Relaxed structures: Pm-3m TlBr(110) on Pm-3m CsCl(110)

1 cell of TlBr(110) on 1 of CsCl(110), with [001] along [001]; the film is strained by +3.5% and +3.5% in the plane and −2.9% along its normal. The learned potential PET-MAD placed the film on the substrate, for up to three pairs of terminations. DFT then relaxed up to 6 Å on each side of the interface, with the rest of the substrate held and the rest of the film rigid, and the same atoms of each slab alone.

The interface (7 Br, 7 Cl, 7 Cs and 7 Tl atoms), relaxed in r2SCAN+rVV10:
28
Lattice="4.0925 0 0 0 5.7877 0 0 0 50.4" pbc="T T F"
Cs 0.004 -0.001 6.758
Cl 2.047 2.89 6.779
Cl 2.044 0.001 9.625
Cs 0.008 2.9 9.646
Cs 0 0 12.557
Cl 2.046 2.894 12.557
Cl 2.046 0 15.451
Cs 0 2.894 15.451
Cs 0 0 18.345
Cl 2.046 2.894 18.345
Cl 2.039 0.001 21.244
Cs 4.086 2.895 21.271
Cs 4.088 0.002 24.143
Cl 2.034 2.895 24.211
Tl 3.66 2.895 27.014
Br 1.989 5.787 27.102
Br 1.899 2.891 29.746
Tl 4.077 -0.001 29.777
Br 1.941 0 32.471
Tl 3.988 2.893 32.471
Tl 3.988 0 35.185
Br 1.941 2.893 35.185
Br 1.941 0 37.899
Tl 3.988 2.893 37.899
Tl 3.994 0.001 40.76
Br 1.941 2.909 40.778
Br 1.934 0.035 43.418
Tl 3.988 2.853 43.388

The strained slab of Pm-3m TlBr(110) alone (7 Br and 7 Tl atoms), relaxed in r2SCAN+rVV10:
14
Lattice="4.0925 0 0 0 5.7877 0 0 0 30.24" pbc="T T F"
Br 1.957 0.164 7.033
Tl 4.013 2.691 7.078
Br 1.96 2.939 9.66
Tl 3.995 5.715 9.655
Tl 4.005 2.892 12.415
Br 1.959 5.786 12.415
Br 1.959 2.892 15.129
Tl 4.005 5.786 15.129
Tl 4.005 2.892 17.843
Br 1.959 5.786 17.843
Tl 4.011 0 20.704
Br 1.958 2.908 20.722
Tl 4.006 2.852 23.332
Br 1.951 0.034 23.362
